Relaxed structures: K6O2ClBr

One point defect at a time was put into K6O2ClBr: He interstitial; Li interstitial. The perfect cell has 30 atoms. Its lattice was held, and the atoms relaxed.

K6O2ClBr (Cmmm), relaxed in vdW-DF-cx (SIESTA):
{"group": "Cmmm", "cell": {"a": 10.145, "b": 10.167, "c": 5.218}, "sites": [["Br", "2a", 0, 0, 0], ["Cl", "2b", 0, 0.5, 0], ["K", "4e", 0.25, 0.25, 0], ["K", "4h", 0.2, 0.5, 0.5], ["K", "4j", 0, 0.2059, 0.5], ["O", "4f", 0.25, 0.25, 0.5]]}

A neutral He interstitial in K6O2ClBr (Cmmm), 30-atom cell, relaxed in r2SCAN (VASP):
31
Lattice="5.1084 -5.1213 5.2425 5.1084 5.1213 5.2425 -10.2168 0 5.2425" pbc="T T T"
K -3.268 0 2.705
K 2.596 -2.701 5.243
K 2.596 2.701 5.243
Cl -5.391 0 5.314
He -2.476 0 5.262
Br 0.5 0 5.269
K 3.029 0 7.661
K -5.128 -2.941 7.814
O -2.542 -2.531 7.832
K 7.084 0 7.798
O -2.542 2.531 7.832
K -5.128 2.941 7.814
K 5.11 -3.084 7.884
O 2.562 -2.61 7.891
O 7.638 -2.529 7.866
K 0.006 -2.072 7.864
K -3.154 0 7.863
K 0.006 2.072 7.864
O 7.638 2.529 7.866
O 2.562 2.61 7.891
K 5.11 3.084 7.884
K -7.255 0 7.977
Cl -5.093 0 10.436
K -2.548 -2.578 10.484
K 2.656 -2.325 10.481
Br 0.027 0 10.501
Cl 5.06 0 10.492
K 2.656 2.325 10.481
K -2.548 2.578 10.484
K 2.924 0 13.226
Br 0.085 0 15.662

A neutral He interstitial in K6O2ClBr (Cmmm), 30-atom cell, relaxed in PBEsol (VASP):
31
Lattice="5.0796 -5.096 5.2225 5.0796 5.096 5.2225 -10.1592 0 5.2225" pbc="T T T"
K -3.244 0 2.696
K 2.573 -2.688 5.22
Br 0.513 0 5.244
K 2.573 2.688 5.22
Cl -5.365 0 5.291
He -2.45 0 5.254
K 3.024 0 7.615
K -5.099 -2.966 7.788
O -2.531 -2.522 7.802
O 7.596 -2.516 7.835
K 0.002 -2.04 7.825
K -3.149 0 7.843
K 7.023 0 7.764
K 0.002 2.04 7.825
O -2.531 2.522 7.802
O 7.596 2.516 7.835
K -5.099 2.966 7.788
K 5.08 -3.084 7.855
O 2.545 -2.593 7.86
O 2.545 2.593 7.86
K 5.08 3.084 7.855
K -7.189 0 7.951
K -2.534 -2.577 10.446
K 2.624 -2.291 10.44
Cl -5.063 0 10.398
K 2.624 2.291 10.44
K -2.534 2.577 10.446
Br 0.033 0 10.454
Cl 5.027 0 10.456
K 2.947 0 13.18
Br 0.077 0 15.61

A neutral Li interstitial in K6O2ClBr (Cmmm), 30-atom cell, relaxed in r2SCAN (VASP):
31
Lattice="5.1084 -5.1213 5.2425 5.1084 5.1213 5.2425 -10.2168 0 5.2425" pbc="T T T"
O 2.539 -2.585 2.876
O 2.539 2.585 2.876
Li -2.845 0 3.342
Cl -4.915 0 5.209
K -2.608 -2.438 5.412
K 2.848 -2.105 5.373
Br -9.759 0 5.378
K 2.848 2.105 5.373
K -2.608 2.438 5.412
Br 0.182 0 5.785
K -7.075 0 7.638
O 2.508 -3.37 7.927
K 6.928 0 7.872
O 2.508 3.37 7.927
K -5.117 -3.046 7.962
O -2.583 -2.576 7.988
K -0.007 -2.628 8.009
K -2.766 0 7.972
O -2.583 2.576 7.988
K -0.007 2.628 8.009
K -5.117 3.046 7.962
K 5.114 -3.167 8.206
K 2.521 0 8.209
K 5.114 3.167 8.206
Cl -5.015 0 10.393
Br 0.051 0 10.428
Cl 4.536 0 10.433
K -2.633 -2.405 10.604
K -2.633 2.405 10.604
K 7.491 0 11.24
K 2.876 0 13.299

A neutral Li interstitial in K6O2ClBr (Cmmm), 30-atom cell, relaxed in PBEsol (VASP):
31
Lattice="5.0796 -5.096 5.2225 5.0796 5.096 5.2225 -10.1592 0 5.2225" pbc="T T T"
O 2.535 -2.555 2.827
O 2.535 2.555 2.827
Li -2.856 0 3.395
Cl -4.832 0 5.201
K 2.787 -2.104 5.302
Br -9.743 0 5.331
K 2.787 2.104 5.302
K -2.555 -2.459 5.399
Cl 5.079 0 5.367
K -2.555 2.459 5.399
Br 0.193 0 5.741
K -7.027 0 7.568
O 2.486 -3.341 7.923
K -5.087 -3.076 7.877
K -2.8 0 7.924
K 6.919 0 7.909
K -5.087 3.076 7.877
O 2.486 3.341 7.923
O -2.57 -2.564 7.967
K 0.003 -2.542 8.029
K 0.003 2.542 8.029
O -2.57 2.564 7.967
K 5.077 -3.149 8.134
K 2.589 0 8.102
K 5.077 3.149 8.134
Br 0.113 0 10.347
Cl 4.549 0 10.325
K -2.675 -2.381 10.56
K -2.675 2.381 10.56
K 7.433 0 11.284
K 2.922 0 13.264

A neutral Li interstitial in K6O2ClBr (Cmmm), 30-atom cell, relaxed in vdW-DF-cx (SIESTA):
31
Lattice="5.0725 -5.0833 5.2181 5.0725 5.0833 5.2181 -10.1451 0 5.2181" pbc="T T T"
O 2.534 -2.566 2.859
O 2.534 2.566 2.859
Li -2.843 0 3.379
Cl -4.874 0 5.2
K 2.82 -2.084 5.331
K 2.82 2.084 5.331
K -2.6 -2.469 5.387
Br -9.694 0 5.364
K -2.6 2.469 5.387
Br 0.133 0 5.706
K -7.032 0 7.599
O 2.485 -3.292 7.887
K -5.078 -3.062 7.916
K -2.816 0 7.91
K 6.898 0 7.88
K -5.078 3.062 7.916
O 2.485 3.292 7.887
O -2.57 -2.56 7.953
K -0.009 -2.539 7.953
K -0.009 2.539 7.953
O -2.57 2.56 7.953
K 2.55 0 8.108
K 5.075 -3.103 8.16
K 5.075 3.103 8.16
Cl 4.532 0 10.349
Br 0.061 0 10.352
Cl -4.995 0 10.454
K -2.603 -2.375 10.555
K -2.603 2.375 10.555
K 7.445 0 11.233
K 2.917 0 13.272
